Relaxed surfaces of BaRu2B2 (I4/mmm)

Miller indices refer to the conventional cell with roughly a = 4.0 Å, c = 11.2 Å. A slab's termination, or an adsorbate's site, needn't be the most stable one. Unless it was free, the lattice is the bulk crystal's, which may come from another functional.

A (001) slab with H added as an adsorbate (16 B, 8 Ba, 1 H and 16 Ru atoms), relaxed in r2SCAN with the first 22 atoms held:
41
Lattice="5.7121 5.7121 0 -5.7121 5.7121 0 0 0 26.8835" pbc="T T F"
Ba 0 0 6.987
Ba 0 5.712 6.987
B 0 2.856 8.865
B -2.856 5.712 8.865
B 2.856 5.712 8.865
B 0 8.568 8.865
Ru -1.429 1.429 9.417
Ru 1.429 1.429 9.417
Ru -4.283 4.283 9.417
Ru -1.429 4.283 9.417
Ru 1.429 4.283 9.417
Ru 4.283 4.283 9.417
Ru -1.429 7.141 9.417
Ru 1.429 7.141 9.417
B -2.856 2.856 9.94
B 2.856 2.856 9.94
B 0 0 10.036
B 0 5.712 10.036
Ba 0 2.856 12.192
Ba -2.856 5.712 12.192
Ba 2.856 5.712 12.192
Ba 0 8.568 12.192
B -2.837 2.856 14.331
B 2.837 2.856 14.331
B 0 0.006 14.428
B 0 5.706 14.428
Ru -1.428 7.144 14.945
Ru 1.428 7.144 14.945
Ru -1.428 9.993 14.945
Ru 1.428 9.993 14.945
Ru -1.42 1.432 14.954
Ru 1.42 1.432 14.954
Ru -1.42 4.28 14.954
Ru 1.42 4.28 14.954
B -2.856 5.712 15.476
B 2.856 5.712 15.476
B 0 8.568 15.499
B 0 2.856 15.88
H 0 2.856 17.179
Ba -2.705 2.856 17.4
Ba 2.705 2.856 17.4

A (001) slab with H added as an adsorbate (16 B, 8 Ba, 1 H and 16 Ru atoms), relaxed in r2SCAN with the first 22 atoms held:
41
Lattice="5.7121 5.7121 0 -5.7121 5.7121 0 0 0 26.8835" pbc="T T F"
Ba 0 0 6.987
Ba 0 5.712 6.987
B 0 2.856 8.865
B -2.856 5.712 8.865
B 2.856 5.712 8.865
B 0 8.568 8.865
Ru -1.429 1.429 9.417
Ru 1.429 1.429 9.417
Ru -4.283 4.283 9.417
Ru -1.429 4.283 9.417
Ru 1.429 4.283 9.417
Ru 4.283 4.283 9.417
Ru -1.429 7.141 9.417
Ru 1.429 7.141 9.417
B -2.856 2.856 9.94
B 2.856 2.856 9.94
B 0 0 10.036
B 0 5.712 10.036
Ba 0 2.856 12.192
Ba -2.856 5.712 12.192
Ba 2.856 5.712 12.192
Ba 0 8.568 12.192
B 0.008 0.047 14.44
B -2.799 2.851 14.376
B 2.815 2.85 14.377
B 0.008 5.653 14.441
Ru -4.272 4.289 14.897
Ru 4.289 4.289 14.897
Ru -1.424 7.124 14.897
Ru 1.44 7.124 14.896
Ru -1.419 1.427 15.038
Ru -1.419 4.273 15.039
Ru 1.436 4.273 15.04
Ru -4.277 7.14 15.039
B 0.008 8.563 15.344
B -2.848 5.706 15.533
B 2.864 5.706 15.532
B 0.008 2.85 15.641
Ba -2.277 8.554 17.553
Ba 2.299 8.55 17.553
H 0.012 8.548 18.802

A (001) slab with H added as an adsorbate (16 B, 8 Ba, 1 H and 16 Ru atoms), relaxed in r2SCAN with the first 22 atoms held:
41
Lattice="5.7121 5.7121 0 -5.7121 5.7121 0 0 0 26.8835" pbc="T T F"
Ba 0 0 6.987
Ba 0 5.712 6.987
B 0 2.856 8.865
B -2.856 5.712 8.865
B 2.856 5.712 8.865
B 0 8.568 8.865
Ru -1.429 1.429 9.417
Ru 1.429 1.429 9.417
Ru -4.283 4.283 9.417
Ru -1.429 4.283 9.417
Ru 1.429 4.283 9.417
Ru 4.283 4.283 9.417
Ru -1.429 7.141 9.417
Ru 1.429 7.141 9.417
B -2.856 2.856 9.94
B 2.856 2.856 9.94
B 0 0 10.036
B 0 5.712 10.036
Ba 0 2.856 12.192
Ba -2.856 5.712 12.192
Ba 2.856 5.712 12.192
Ba 0 8.568 12.192
B -2.843 2.843 14.375
B 2.841 2.871 14.358
B 0.016 5.696 14.424
B -0.016 0.016 14.451
Ru -4.287 4.287 14.943
Ru -1.427 7.139 14.902
Ru -1.432 1.432 15.026
Ru 1.423 1.432 14.966
Ru -1.426 4.284 14.967
Ru 1.428 4.284 14.988
Ru 4.28 4.289 14.966
Ru 1.429 7.138 14.967
B -2.852 5.719 15.473
B -0.007 8.565 15.473
B 0.005 2.861 15.558
B 2.851 5.708 15.558
Ba -2.984 2.984 17.486
Ba -2.664 8.376 17.633
H -1.412 7.124 19.337

A (001) slab (16 B, 8 Ba and 16 Ru atoms), relaxed in r2SCAN with the first 22 atoms held:
40
Lattice="5.7121 5.7121 0 -5.7121 5.7121 0 0 0 26.8835" pbc="T T F"
Ba 0 0 6.987
Ba 0 5.712 6.987
B 0 2.856 8.865
B -2.856 5.712 8.865
B 2.856 5.712 8.865
B 0 8.568 8.865
Ru -1.429 1.429 9.417
Ru 1.429 1.429 9.417
Ru -4.283 4.283 9.417
Ru -1.429 4.283 9.417
Ru 1.429 4.283 9.417
Ru 4.283 4.283 9.417
Ru -1.429 7.141 9.417
Ru 1.429 7.141 9.417
B -2.856 2.856 9.94
B 2.856 2.856 9.94
B 0 0 10.036
B 0 5.712 10.036
Ba 0 2.856 12.192
Ba -2.856 5.712 12.192
Ba 2.856 5.712 12.192
Ba 0 8.568 12.192
B -2.855 2.856 14.346
B 2.855 2.856 14.346
B 0 0 14.442
B 0 5.712 14.442
Ru -1.427 1.427 14.969
Ru 1.427 1.427 14.969
Ru -4.284 4.284 14.967
Ru -1.427 4.285 14.969
Ru 1.427 4.285 14.969
Ru 4.284 4.284 14.967
Ru -1.428 7.14 14.967
Ru 1.428 7.14 14.967
B 0 2.856 15.526
B -2.856 5.712 15.523
B 2.856 5.712 15.523
B 0 8.568 15.522
Ba -2.852 8.568 17.402
Ba 2.852 8.568 17.402

A (001) slab (16 B, 8 Ba and 16 Ru atoms), relaxed in HSE06+D4 with the first 22 atoms held:
40
Lattice="5.7121 5.7121 0 -5.7121 5.7121 0 0 0 26.8835" pbc="T T F"
Ba 0 0 6.987
Ba 0 5.712 6.987
B 0 2.856 8.865
B -2.856 5.712 8.865
B 2.856 5.712 8.865
B 0 8.568 8.865
Ru -1.429 1.429 9.417
Ru 1.429 1.429 9.417
Ru -4.283 4.283 9.417
Ru -1.429 4.283 9.417
Ru 1.429 4.283 9.417
Ru 4.283 4.283 9.417
Ru -1.429 7.141 9.417
Ru 1.429 7.141 9.417
B -2.856 2.856 9.94
B 2.856 2.856 9.94
B 0 0 10.036
B 0 5.712 10.036
Ba 0 2.856 12.192
Ba -2.856 5.712 12.192
Ba 2.856 5.712 12.192
Ba 0 8.568 12.192
B -2.856 2.856 14.275
B 2.856 2.856 14.275
B 0 0 14.416
B 0 5.712 14.416
Ru -1.43 1.43 14.872
Ru 1.43 1.43 14.872
Ru -4.282 4.282 14.872
Ru -1.43 4.282 14.872
Ru 1.43 4.282 14.872
Ru 4.282 4.282 14.872
Ru -1.43 7.142 14.872
Ru 1.43 7.142 14.872
B 0 2.856 15.374
B -2.856 5.712 15.374
B 2.856 5.712 15.374
B 0 8.568 15.374
Ba -2.856 2.856 17.246
Ba 2.856 2.856 17.246

A (001) slab with H added as an adsorbate (16 B, 8 Ba, 1 H and 16 Ru atoms), relaxed in HSE06+D4 with the first 22 atoms held:
41
Lattice="5.7121 5.7121 0 -5.7121 5.7121 0 0 0 26.8835" pbc="T T F"
Ba 0 0 6.987
Ba 0 5.712 6.987
B 0 2.856 8.865
B -2.856 5.712 8.865
B 2.856 5.712 8.865
B 0 8.568 8.865
Ru -1.429 1.429 9.417
Ru 1.429 1.429 9.417
Ru -4.283 4.283 9.417
Ru -1.429 4.283 9.417
Ru 1.429 4.283 9.417
Ru 4.283 4.283 9.417
Ru -1.429 7.141 9.417
Ru 1.429 7.141 9.417
B -2.856 2.856 9.94
B 2.856 2.856 9.94
B 0 0 10.036
B 0 5.712 10.036
Ba 0 2.856 12.192
Ba -2.856 5.712 12.192
Ba 2.856 5.712 12.192
Ba 0 8.568 12.192
B -2.839 2.856 14.264
B 2.839 2.856 14.264
B 0 0.004 14.393
B 0 5.708 14.393
Ru -1.423 1.43 14.864
Ru 1.423 1.43 14.864
Ru -1.423 4.282 14.864
Ru 1.423 4.282 14.864
Ru -1.428 7.145 14.862
Ru 1.428 7.145 14.862
Ru -1.428 9.992 14.862
Ru 1.428 9.992 14.862
B -2.856 5.712 15.353
B 2.856 5.712 15.353
B 0 8.568 15.377
B 0 2.856 15.755
H 0 2.856 17.054
Ba -2.699 2.856 17.262
Ba 2.699 2.856 17.262
